Relaxed structures from a DFT study of Ga on As's site at the Ga core of the 30° Shockley partial in GaAs (F-43m)

They can include metastable forms and reference structures, such as a clean host or a free molecule. Learned potentials proposed many of the starting structures, and made any amorphous part.

The defect in the dipole's cell (As287Ga289, charge +2), relaxed in r2SCAN:
576
Lattice="21.4436 -19.6645 0.9696 20.3312 19.6645 -0.8532 0 0 16.0337" pbc="T T T"
As 12.494 9.414 -0.347
Ga 28.723 10.217 -0.289
As 17.192 6.137 -0.178
As 24.147 6.126 -0.15
Ga 26.451 6.939 -0.209
As 19.486 9.399 -0.164
As 26.425 9.388 -0.212
Ga 14.829 10.218 -0.228
Ga 21.801 10.211 -0.16
As 14.853 12.681 -0.204
Ga 24.114 13.478 -0.156
As 21.909 2.855 -0.063
Ga 17.257 3.686 -0.11
Ga 24.209 3.677 -0.095
Ga 19.511 6.946 -0.148
As 21.803 12.665 -0.128
Ga 17.187 13.492 -0.134
As 24.137 15.932 -0.083
As 17.249 15.951 -0.053
Ga 19.584 16.783 -0.028
As 12.966 -0.455 0.145
As 19.724 -0.411 0.079
Ga 15.21 0.416 0.061
Ga 22.025 0.404 0.065
Ga 19.864 -2.861 0.189
Ga 12.986 -2.917 0.288
Ga 26.876 -2.824 0.265
As 29.293 -6.915 0.424
Ga 10.728 -6.305 0.465
Ga 31.608 -6.036 0.544
As 10.756 -3.896 0.474
As 31.617 -3.491 0.468
As 8.393 -7.013 0.593
Ga 6.1 -2.901 0.714
Ga 34.02 -2.845 0.82
As 6.14 -0.427 0.855
Ga 3.904 0.445 0.959
As 34.387 -0.397 1.091
As 41.222 -0.418 1.094
Ga 38.936 0.427 1.148
As 4.223 2.887 1.198
Ga 6.585 3.687 1.267
Ga 34.552 3.788 1.437
As 6.638 6.147 1.374
As 34.545 6.217 1.505
Ga 32.264 0.562 1.572
As 32.263 2.995 1.627
Ga 8.982 6.927 1.566
Ga 11.325 10.248 1.632
As 11.426 2.811 1.687
As 13.687 6.134 1.73
Ga 29.911 6.98 1.669
As 29.895 9.421 1.693
As 9.581 -0.623 1.762
Ga 13.741 3.676 1.805
Ga 27.665 3.676 1.817
As 27.622 6.132 1.79
Ga 16.015 6.948 1.811
As 15.998 9.406 1.789
As 22.957 9.392 1.84
Ga 18.324 10.216 1.838
Ga 25.266 10.202 1.8
As 25.262 12.652 1.829
As 18.428 2.86 1.918
As 25.375 2.855 1.915
Ga 20.738 3.676 1.926
As 20.674 6.127 1.865
Ga 22.984 6.941 1.852
As 18.339 12.673 1.87
Ga 20.659 13.49 1.887
Ga 23.028 16.776 1.95
Ga 30.138 -0.37 2.036
Ga 25.528 0.403 2.024
As 20.71 15.945 1.967
As 16.273 -0.413 2.121
As 23.225 -0.415 2.07
Ga 11.763 0.396 2.078
Ga 18.57 0.411 2.079
As 18.742 -16.776 2.185
Ga 21.059 -15.947 2.162
As 21.115 -13.492 2.243
As 21.043 -3.679 2.202
Ga 16.406 -2.866 2.222
Ga 23.354 -2.866 2.209
Ga 16.523 -12.65 2.292
Ga 23.437 -12.676 2.26
As 16.509 -10.206 2.326
As 23.456 -10.216 2.293
Ga 18.82 -9.394 2.287
Ga 25.782 -9.407 2.344
As 18.791 -6.944 2.276
As 25.772 -6.94 2.324
Ga 14.155 -6.157 2.349
Ga 21.103 -6.131 2.265
As 14.114 -3.704 2.307
As 28.08 -3.643 2.324
Ga 28.103 -6.13 2.41
Ga 9.555 -3.011 2.405
As 30.447 -10.256 2.499
Ga 11.876 -9.441 2.457
As 11.86 -7 2.49
Ga 30.428 -2.853 2.535
As 32.788 -6.928 2.562
Ga 7.232 -6.203 2.609
As 7.25 -3.759 2.663
Ga 7.494 0.414 2.743
Ga 35.133 -6.154 2.76
As 35.181 -3.688 2.832
Ga 37.537 -2.884 2.925
As 2.835 -0.424 2.968
Ga 0.555 0.426 3.024
As 37.739 -0.419 3.127
Ga 35.477 0.472 3.165
As 7.797 2.828 3.26
As 35.63 2.917 3.426
Ga 33.384 6.978 3.538
Ga 10.17 3.585 3.614
Ga 31.054 3.752 3.636
As 10.163 6.072 3.603
As 31.067 6.188 3.66
Ga 12.491 6.929 3.709
As 12.492 9.407 3.664
Ga 28.734 10.22 3.71
As 28.824 2.798 3.809
As 17.186 6.129 3.831
Ga 26.454 6.945 3.794
As 19.486 9.397 3.844
As 26.43 9.395 3.792
Ga 14.824 10.22 3.781
Ga 21.803 10.213 3.848
As 14.845 12.687 3.806
As 14.924 2.856 3.852
As 21.909 2.855 3.941
Ga 17.248 3.674 3.901
Ga 24.206 3.675 3.908
As 24.151 6.126 3.854
Ga 19.506 6.942 3.861
As 21.815 12.669 3.878
Ga 17.179 13.492 3.874
Ga 24.129 13.487 3.85
As 24.182 15.946 3.922
Ga 28.884 0.301 4.049
As 17.232 15.951 3.957
Ga 19.564 16.779 3.981
As 19.76 -0.416 4.074
As 26.601 -0.44 4.11
Ga 15.053 0.412 4.093
Ga 22.051 0.406 4.055
As 22.19 -16.778 4.162
Ga 24.52 -15.95 4.179
Ga 17.615 -15.94 4.21
As 17.573 -3.689 4.223
As 24.518 -3.698 4.243
Ga 19.874 -2.868 4.195
As 12.73 -0.435 4.2
As 17.648 -13.488 4.286
As 24.585 -13.495 4.268
Ga 19.962 -12.672 4.257
Ga 26.917 -12.689 4.338
As 19.968 -10.219 4.29
Ga 15.348 -9.414 4.343
Ga 22.285 -9.407 4.294
As 15.324 -6.966 4.338
As 22.261 -6.954 4.28
Ga 17.628 -6.141 4.281
Ga 24.58 -6.149 4.314
Ga 12.938 -2.884 4.3
Ga 26.832 -2.89 4.288
As 13.045 -10.251 4.425
As 26.946 -10.226 4.363
As 29.287 -6.947 4.441
Ga 29.278 -9.425 4.48
Ga 10.669 -6.143 4.481
As 10.636 -3.665 4.496
As 31.666 -3.667 4.519
As 8.383 -6.998 4.597
Ga 31.626 -6.15 4.562
Ga 6.17 -2.904 4.715
Ga 34.021 -2.887 4.848
As 6.417 -0.439 4.813
Ga 4.093 0.417 4.931
As 34.271 -0.418 5.149
As 41.142 -0.42 5.107
Ga 38.857 0.429 5.17
As 4.252 2.874 5.197
Ga 6.6 3.675 5.261
As 6.647 6.137 5.371
Ga 34.538 3.773 5.472
As 34.532 6.204 5.532
Ga 32.176 0.645 5.585
Ga 8.986 6.923 5.569
As 11.385 2.787 5.719
As 32.216 3.028 5.66
As 13.675 6.116 5.744
Ga 29.905 6.979 5.684
As 29.892 9.419 5.695
Ga 11.33 10.23 5.652
Ga 13.722 3.652 5.822
Ga 27.65 3.657 5.829
As 27.619 6.117 5.78
Ga 16.006 6.938 5.819
As 15.995 9.398 5.794
As 22.956 9.388 5.847
Ga 18.321 10.212 5.844
Ga 25.264 10.196 5.806
As 25.256 12.645 5.842
As 25.358 2.849 5.922
As 18.433 2.859 5.923
Ga 20.741 3.675 5.933
As 20.675 6.126 5.871
Ga 22.985 6.938 5.857
As 18.34 12.67 5.872
Ga 20.661 13.489 5.889
Ga 23.034 16.783 5.941
As 20.717 15.946 5.961
As 16.297 -0.419 6.067
As 23.166 -0.428 6.096
As 30.111 -0.441 6.1
Ga 18.587 0.41 6.051
Ga 25.443 0.401 6.092
As 18.724 -16.779 6.203
Ga 21.044 -15.948 6.175
As 21.03 -3.688 6.217
Ga 16.407 -2.871 6.215
Ga 23.338 -2.877 6.226
As 21.104 -13.495 6.255
Ga 16.511 -12.659 6.308
Ga 23.425 -12.675 6.271
As 16.502 -10.213 6.342
As 23.447 -10.221 6.303
Ga 18.812 -9.401 6.3
As 18.783 -6.951 6.29
As 25.765 -6.955 6.334
Ga 14.158 -6.162 6.343
Ga 21.094 -6.139 6.278
As 14.116 -3.71 6.285
As 28.055 -3.681 6.332
Ga 11.626 0.385 6.274
Ga 11.874 -9.449 6.429
Ga 25.773 -9.414 6.357
As 11.863 -7.008 6.429
Ga 28.091 -6.145 6.421
Ga 30.395 -2.885 6.44
As 30.449 -10.265 6.508
As 32.797 -6.961 6.596
Ga 7.227 -6.217 6.626
Ga 9.523 -3.01 6.621
As 7.226 -3.777 6.708
Ga 35.131 -6.151 6.778
As 35.175 -3.682 6.871
Ga 37.529 -2.88 6.941
As 2.867 -0.415 6.902
Ga 7.355 0.435 6.942
Ga 0.577 0.425 6.972
As 37.673 -0.414 7.153
As 9.518 -0.617 7.252
Ga 35.384 0.461 7.272
As 7.761 2.853 7.288
As 35.603 2.909 7.462
Ga 10.149 3.603 7.637
As 10.155 6.082 7.616
Ga 33.371 7.007 7.561
Ga 31.043 3.77 7.717
As 31.062 6.205 7.676
Ga 12.489 6.927 7.723
As 12.496 9.4 7.681
Ga 28.723 10.212 7.715
As 28.791 2.883 7.849
As 17.192 6.136 7.838
Ga 26.452 6.927 7.803
As 26.426 9.379 7.794
Ga 14.828 10.215 7.788
As 14.855 12.68 7.811
As 14.945 2.857 7.861
Ga 17.257 3.685 7.906
Ga 24.204 3.673 7.93
As 24.146 6.122 7.862
Ga 19.51 6.945 7.868
As 19.485 9.398 7.852
Ga 21.801 10.21 7.855
As 21.803 12.664 7.886
Ga 17.188 13.491 7.878
Ga 24.113 13.478 7.857
As 24.138 15.931 7.93
Ga 28.9 0.447 8.048
As 21.904 2.852 7.952
As 17.253 15.948 7.955
Ga 19.585 16.783 7.982
As 19.712 -0.415 8.095
As 26.638 -0.426 8.083
Ga 15.212 0.417 8.078
Ga 22.008 0.402 8.085
As 22.197 -16.781 8.159
Ga 24.528 -15.954 8.176
Ga 17.591 -15.946 8.226
As 17.556 -3.683 8.234
As 24.525 -3.691 8.25
Ga 19.859 -2.865 8.207
As 12.968 -0.455 8.162
As 17.64 -13.494 8.299
As 24.589 -13.499 8.268
Ga 19.954 -12.676 8.268
Ga 26.923 -12.698 8.34
As 19.967 -10.222 8.299
Ga 22.283 -9.408 8.304
As 15.31 -6.955 8.35
As 22.264 -6.955 8.289
Ga 17.616 -6.135 8.293
Ga 24.582 -6.145 8.321
Ga 12.986 -2.917 8.305
Ga 26.84 -2.875 8.297
As 13.027 -10.213 8.438
As 26.949 -10.234 8.37
Ga 15.338 -9.404 8.355
As 29.288 -6.948 8.448
Ga 29.28 -9.423 8.487
Ga 10.728 -6.307 8.479
As 10.756 -3.898 8.489
As 31.648 -3.617 8.493
As 8.393 -7.017 8.601
Ga 31.619 -6.1 8.557
Ga 6.101 -2.902 8.729
Ga 34.007 -2.81 8.875
As 6.144 -0.428 8.867
Ga 3.909 0.445 8.968
As 41.209 -0.417 9.088
Ga 38.917 0.422 9.14
As 34.141 -0.357 9.239
As 4.226 2.886 9.213
Ga 6.586 3.687 9.284
As 6.639 6.145 9.391
Ga 34.487 3.766 9.504
As 34.529 6.202 9.539
Ga 8.982 6.927 9.584
As 11.427 2.811 9.705
As 32.19 3.003 9.689
Ga 29.896 7.012 9.692
As 29.889 9.444 9.705
Ga 11.326 10.247 9.658
As 9.582 -0.623 9.778
Ga 13.741 3.677 9.825
As 13.687 6.135 9.754
As 27.614 6.144 9.804
Ga 16.015 6.948 9.828
As 15.999 9.405 9.805
Ga 25.267 10.202 9.81
As 25.262 12.652 9.841
As 18.428 2.861 9.935
As 25.367 2.858 9.938
Ga 20.738 3.676 9.945
Ga 27.654 3.694 9.879
As 20.675 6.128 9.88
Ga 22.986 6.941 9.87
As 22.958 9.392 9.854
Ga 18.324 10.216 9.854
As 18.34 12.672 9.884
Ga 20.66 13.489 9.901
As 30.034 -0.412 10.028
As 20.712 15.945 9.978
Ga 23.029 16.775 9.963
As 16.273 -0.412 10.139
As 23.195 -0.42 10.092
Ga 11.764 0.396 10.095
Ga 18.569 0.413 10.1
Ga 25.483 0.407 10.078
As 18.734 -16.783 10.202
Ga 21.05 -15.951 10.176
As 21.035 -3.684 10.22
Ga 16.407 -2.864 10.24
Ga 23.344 -2.87 10.233
As 21.109 -13.498 10.26
Ga 16.503 -12.657 10.318
Ga 23.43 -12.681 10.277
As 16.503 -10.211 10.345
As 23.449 -10.225 10.31
Ga 18.813 -9.399 10.306
As 25.762 -6.957 10.34
As 18.786 -6.948 10.294
Ga 21.097 -6.135 10.284
As 14.115 -3.701 10.325
As 28.042 -3.683 10.338
Ga 25.773 -9.415 10.36
Ga 14.155 -6.153 10.367
Ga 28.085 -6.141 10.421
Ga 9.555 -3.012 10.42
Ga 30.358 -2.829 10.398
Ga 32.164 0.663 10.384
As 30.449 -10.26 10.519
Ga 11.875 -9.433 10.476
As 11.861 -6.993 10.507
As 32.794 -6.939 10.59
Ga 7.234 -6.206 10.622
As 7.25 -3.761 10.678
Ga 35.136 -6.152 10.774
As 35.197 -3.691 10.849
Ga 7.493 0.413 10.759
Ga 37.553 -2.885 10.937
As 2.841 -0.424 10.973
Ga 0.564 0.427 11.018
As 37.791 -0.429 11.129
Ga 35.513 0.386 11.196
As 7.798 2.827 11.277
As 35.626 2.868 11.443
Ga 10.17 3.587 11.632
As 10.163 6.075 11.622
Ga 33.379 7.005 11.563
Ga 31.077 3.86 11.701
As 31.052 6.27 11.688
Ga 12.489 6.936 11.733
As 12.491 9.417 11.691
Ga 28.732 10.23 11.731
As 17.188 6.13 11.849
Ga 26.45 6.965 11.811
As 26.427 9.41 11.807
Ga 14.827 10.219 11.798
As 14.849 12.682 11.819
As 14.926 2.857 11.871
As 28.836 2.876 11.854
Ga 17.25 3.676 11.919
Ga 24.206 3.68 11.937
As 24.152 6.131 11.872
Ga 19.509 6.944 11.879
As 19.488 9.399 11.861
Ga 21.805 10.214 11.864
As 21.815 12.67 11.895
Ga 17.182 13.488 11.891
Ga 24.13 13.486 11.866
As 24.18 15.946 11.938
Ga 28.903 0.402 12.04
As 21.909 2.858 11.96
As 17.242 15.944 11.971
Ga 19.572 16.777 11.995
As 19.759 -0.414 12.097
As 26.624 -0.413 12.108
Ga 15.054 0.413 12.113
Ga 22.049 0.409 12.087
As 22.194 -16.778 12.171
Ga 17.589 -15.948 12.222
Ga 24.522 -15.948 12.192
As 17.576 -3.685 12.241
Ga 19.877 -2.864 12.216
As 12.73 -0.433 12.218
As 17.646 -13.493 12.3
As 24.589 -13.493 12.283
Ga 19.958 -12.673 12.272
As 19.968 -10.219 12.306
Ga 22.285 -9.404 12.31
As 22.265 -6.95 12.297
Ga 17.632 -6.135 12.299
Ga 24.584 -6.14 12.328
As 24.527 -3.686 12.259
Ga 12.939 -2.882 12.317
Ga 26.839 -2.858 12.302
Ga 26.92 -12.682 12.353
As 13.051 -10.229 12.445
As 26.952 -10.219 12.378
Ga 15.352 -9.401 12.361
As 15.328 -6.956 12.355
As 29.297 -6.928 12.45
Ga 29.283 -9.404 12.492
Ga 10.67 -6.137 12.498
Ga 31.623 -6.058 12.548
As 10.636 -3.66 12.513
As 31.659 -3.57 12.464
As 8.383 -6.99 12.615
Ga 6.17 -2.905 12.732
As 6.413 -0.44 12.829
Ga 34.05 -2.841 12.854
Ga 4.088 0.419 12.946
Ga 32.257 0.655 12.882
As 41.189 -0.424 13.111
As 34.399 -0.419 13.223
Ga 38.923 0.429 13.157
As 4.252 2.876 13.213
Ga 6.6 3.679 13.277
As 6.649 6.143 13.388
Ga 34.522 3.776 13.462
As 34.544 6.21 13.539
As 32.243 2.988 13.637
Ga 8.987 6.933 13.586
As 11.386 2.788 13.736
Ga 29.898 7.014 13.715
As 29.892 9.447 13.725
Ga 11.32 10.271 13.669
Ga 13.722 3.653 13.841
Ga 27.655 3.716 13.825
As 13.677 6.118 13.762
As 27.61 6.161 13.804
Ga 16.008 6.94 13.837
As 15.996 9.4 13.812
Ga 25.265 10.199 13.827
As 18.434 2.861 13.942
As 25.372 2.865 13.942
As 20.677 6.128 13.889
Ga 22.987 6.941 13.877
As 22.957 9.391 13.865
Ga 18.323 10.212 13.862
As 25.256 12.648 13.861
As 18.34 12.67 13.892
Ga 20.662 13.49 13.907
As 30.245 -0.308 13.997
Ga 20.742 3.677 13.953
As 20.716 15.947 13.982
Ga 23.034 16.782 13.96
As 16.299 -0.417 14.086
As 23.197 -0.413 14.116
Ga 18.588 0.413 14.073
Ga 25.488 0.414 14.102
As 18.737 -16.775 14.204
Ga 21.051 -15.943 14.185
As 21.043 -3.679 14.236
Ga 16.409 -2.868 14.233
Ga 23.354 -2.862 14.245
As 21.113 -13.489 14.268
Ga 23.432 -12.667 14.285
Ga 16.516 -12.65 14.319
As 23.456 -10.212 14.318
Ga 18.819 -9.393 14.316
As 18.791 -6.943 14.307
As 25.778 -6.937 14.347
Ga 21.102 -6.13 14.295
As 14.117 -3.705 14.302
As 28.078 -3.642 14.334
Ga 11.624 0.385 14.291
As 16.51 -10.205 14.356
Ga 11.877 -9.434 14.447
Ga 25.781 -9.398 14.369
As 11.864 -6.996 14.448
Ga 14.161 -6.155 14.36
Ga 28.103 -6.107 14.42
Ga 30.388 -2.74 14.369
As 30.45 -10.249 14.523
As 32.783 -6.898 14.6
Ga 7.227 -6.215 14.647
Ga 9.522 -3.009 14.638
As 7.225 -3.775 14.728
Ga 35.137 -6.154 14.789
As 35.192 -3.697 14.865
As 2.869 -0.415 14.925
Ga 37.546 -2.881 14.954
Ga 0.582 0.428 14.997
Ga 7.35 0.434 14.96
As 37.809 -0.424 15.155
Ga 35.568 0.473 15.182
As 9.515 -0.616 15.27
As 7.76 2.854 15.305
As 35.645 2.92 15.437
As 10.155 6.086 15.63
Ga 33.382 7.015 15.557
Ga 10.148 3.604 15.653
Ga 31.083 3.756 15.659
As 31.081 6.199 15.684
Ga 12.487 6.935 15.735
As 28.81 2.921 15.822
As 14.946 2.855 15.876
Ga 29.069 0.499 16.04
As 26.743 -0.377 16.078
As 22.199 -16.777 16.175
Ga 24.53 -15.95 16.193
Ga 17.618 -15.933 16.229
As 17.657 -13.482 16.307
As 24.593 -13.493 16.284
Ga 19.969 -12.665 16.281
As 19.978 -10.212 16.315
Ga 22.295 -9.396 16.319
As 22.279 -6.941 16.305
Ga 17.621 -6.131 16.308
Ga 24.599 -6.124 16.334
As 17.56 -3.679 16.251
As 24.557 -3.667 16.266
Ga 26.927 -12.69 16.356
As 26.954 -10.22 16.384
Ga 15.344 -9.4 16.368
As 15.314 -6.951 16.366
As 13.032 -10.206 16.451
Ga 29.285 -9.405 16.503
